Relaxed surfaces of Mn2In2Ge (P-3m1)

Miller indices refer to the conventional cell with roughly a = 4.4 Å, c = 5.9 Å. A slab's termination, or an adsorbate's site, needn't be the most stable one. Unless it was free, the lattice is the bulk crystal's, which may come from another functional.

A (0001) slab (4 Ge, 8 In and 8 Mn atoms), relaxed in r2SCAN:
20
Lattice="4.4328 0 0 0 7.592 0 0 0 24.4067" pbc="T T F"
In 0 2.741 6.913
In 2.216 6.537 6.913
Mn 2.216 1.415 8.655
Mn 0 5.211 8.655
Ge 0 0.152 8.96
Ge 2.216 3.948 8.96
Mn 0 2.704 9.985
Mn 2.216 6.5 9.985
In 2.216 1.394 11.469
In 0 5.19 11.469
In 0 2.607 12.938
In 2.216 6.403 12.938
Mn 2.216 1.298 14.422
Mn 0 5.094 14.422
Ge 0 0.054 15.447
Ge 2.216 3.85 15.447
Mn 0 2.587 15.752
Mn 2.216 6.383 15.752
In 2.216 1.261 17.494
In 0 5.057 17.494

A (01-12) slab (6 Ge, 12 In and 12 Mn atoms), relaxed in r2SCAN:
30
Lattice="4.4328 0 0 0 9.4825 0 0 0 26.3347" pbc="T T F"
In 2.216 6.348 7.122
Mn 0 1.682 7.206
Ge 2.216 3.12 7.315
In 2.216 9.299 7.412
Mn 0 4.368 7.639
In 0 9.27 9.416
Mn 2.216 4.647 9.541
Ge 0 6.135 9.514
In 0 2.743 9.918
Mn 2.216 7.466 9.987
In 2.216 2.822 11.841
Mn 0 7.652 11.779
Ge 2.216 9.071 12.033
Mn 0 0.939 12.196
In 2.216 5.764 12.227
Mn 2.216 1.175 14.14
In 0 5.833 14.108
Ge 0 2.526 14.303
In 0 8.775 14.495
Mn 2.216 3.945 14.557
Mn 0 4.131 16.349
In 2.216 8.854 16.419
Ge 2.216 5.462 16.824
Mn 0 6.949 16.794
In 2.216 2.328 16.921
Mn 2.216 7.228 18.699
In 0 2.3 18.925
Ge 0 8.479 19.014
Mn 2.216 0.433 19.132
In 0 5.251 19.215

A (11-20) slab (6 Ge, 12 In and 12 Mn atoms), relaxed in r2SCAN:
30
Lattice="5.7724 0 0 -0.0902 7.5914 0 0 0 25.422" pbc="T T F"
In 2.049 2.501 7.052
Mn 5.046 2.519 7.132
Mn 0.636 5.072 7.132
In 3.633 5.091 7.052
Ge 0 0 7.223
In 3.592 1.309 9.306
In 2.091 6.282 9.306
Mn 0.651 1.242 9.414
Ge -0.045 3.796 9.369
Mn 5.032 6.349 9.414
Ge 0 0 11.616
In 2.125 2.498 11.588
Mn 5.073 2.554 11.603
Mn 0.609 5.037 11.603
In 3.557 5.094 11.588
Mn 0.654 1.241 13.819
In 3.602 1.298 13.834
Ge -0.045 3.796 13.806
In 2.08 6.293 13.834
Mn 5.028 6.35 13.819
Mn 5.077 2.553 16.008
Mn 0.605 5.038 16.008
Ge 0 0 16.053
In 2.135 2.487 16.116
In 3.547 5.105 16.116
Ge -0.045 3.796 18.2
Mn 0.68 1.276 18.291
Mn 5.003 6.316 18.291
In 3.677 1.295 18.37
In 2.005 6.296 18.37

A (01-11) slab (8 Ge, 16 In and 16 Mn atoms), relaxed in r2SCAN:
40
Lattice="7.2781 0 0 2.6283 8.3893 0 0 0 25.7796" pbc="T T F"
In 1.351 1.854 7.164
In 2.665 6.049 7.164
Mn 6.25 0.27 7.388
Mn 7.564 4.465 7.388
Ge 5.681 2.78 8.026
Ge 6.995 6.975 8.026
Mn 3.943 1.056 8.83
Mn 5.257 5.251 8.83
In 2.851 3.708 8.896
In 4.166 7.903 8.896
In 6.269 0.23 10.304
In 7.583 4.424 10.304
Mn 5.055 2.909 10.612
Mn 6.369 7.103 10.612
Ge 3.18 1.214 11.328
Ge 4.494 5.409 11.328
Mn 2.625 3.711 11.969
Mn 3.94 7.906 11.969
In 7.42 2.201 12.243
In 8.734 6.396 12.243
In 4.858 2.901 13.537
In 6.172 7.095 13.537
Mn 2.374 1.391 13.811
Mn 3.688 5.586 13.811
Ge 1.819 3.888 14.451
Ge 3.133 8.082 14.451
Mn 7.223 2.193 15.168
Mn 8.537 6.388 15.168
In 4.694 0.678 15.476
In 6.008 4.872 15.476
In 2.148 1.394 16.883
Mn 8.334 4.046 16.949
In 3.462 5.589 16.883
Mn 9.648 8.24 16.949
Ge 6.596 2.322 17.754
Ge 7.911 6.516 17.754
Mn 4.713 0.637 18.391
Mn 6.027 4.832 18.391
In 3.649 3.248 18.616
In 4.963 7.442 18.616
